Relaxed structures: P63/mmc Nb4AlC3(0001) on Fm-3m GeTe(111)

7 cells of Nb4AlC3(0001) on 4 of GeTe(111), with [41-50] along [01-1]; the film is strained by +1.4% and +1.4% in the plane and −0.9% along its normal. The learned potential PET-MAD placed the film on the substrate, for up to three pairs of terminations. DFT then relaxed up to 6 Å on each side of the interface, with the rest of the substrate held and the rest of the film rigid, and the same atoms of each slab alone.

The strained slab of P63/mmc Nb4AlC3(0001) alone (7 Al, 21 C and 28 Nb atoms), relaxed in r2SCAN+rVV10:
56
Lattice="4.2036 7.2808 0 -8.4071 0 0 0 0 23.04" pbc="T T F"
Nb -7.401 0.812 6.664
Nb -4.399 1.852 6.664
Nb -1.396 2.892 6.664
Nb 1.606 3.932 6.664
Nb -3.798 4.973 6.664
Nb -0.796 6.013 6.664
Nb 2.207 7.053 6.664
C -3.805 0.116 7.774
C -0.802 1.156 7.774
C -6.207 2.196 7.774
C -3.204 3.236 7.774
C -0.201 4.276 7.774
C 2.801 5.316 7.774
C -2.603 6.356 7.774
Nb -5.607 0.458 9.091
Nb -2.604 1.498 9.091
Nb 0.398 2.538 9.091
Nb -5.006 3.578 9.091
Nb -2.004 4.619 9.091
Nb 0.999 5.659 9.091
Nb -4.406 6.699 9.091
C -7.408 0.811 10.424
C -4.406 1.851 10.424
C -1.403 2.891 10.424
C 1.599 3.931 10.424
C -3.805 4.971 10.424
C -0.803 6.011 10.424
C 2.2 7.051 10.424
Nb -3.809 0.115 11.734
Nb -0.806 1.155 11.734
Nb -6.21 2.195 11.734
Nb -3.208 3.235 11.734
Nb -0.205 4.275 11.734
Nb 2.797 5.315 11.734
Nb -2.607 6.355 11.734
C -5.61 0.459 13.025
C -2.607 1.5 13.025
C 0.395 2.54 13.025
C -5.009 3.58 13.025
C -2.007 4.62 13.025
C 0.996 5.66 13.025
C -4.409 6.7 13.025
Nb -7.413 0.807 14.183
Nb -4.41 1.847 14.183
Nb -1.407 2.887 14.183
Nb 1.595 3.927 14.183
Nb -3.809 4.967 14.183
Nb -0.807 6.008 14.183
Nb 2.196 7.048 14.183
Al -3.805 0.12 16.374
Al -0.803 1.16 16.374
Al -6.207 2.201 16.374
Al -3.204 3.241 16.374
Al -0.202 4.281 16.374
Al 2.8 5.321 16.374
Al -2.604 6.361 16.374
